Relaxed crystal structures

AlHO (I4/mmm), relaxed in r2SCAN:
{"group": "I4/mmm", "cell": {"a": 7.776, "c": 3.676}, "sites": [["Al", "8i", 0.3054, 0, 0], ["O", "8j", 0.1636, 0.5, 0], ["H", "8h", 0.155, 0.155, 0]]}
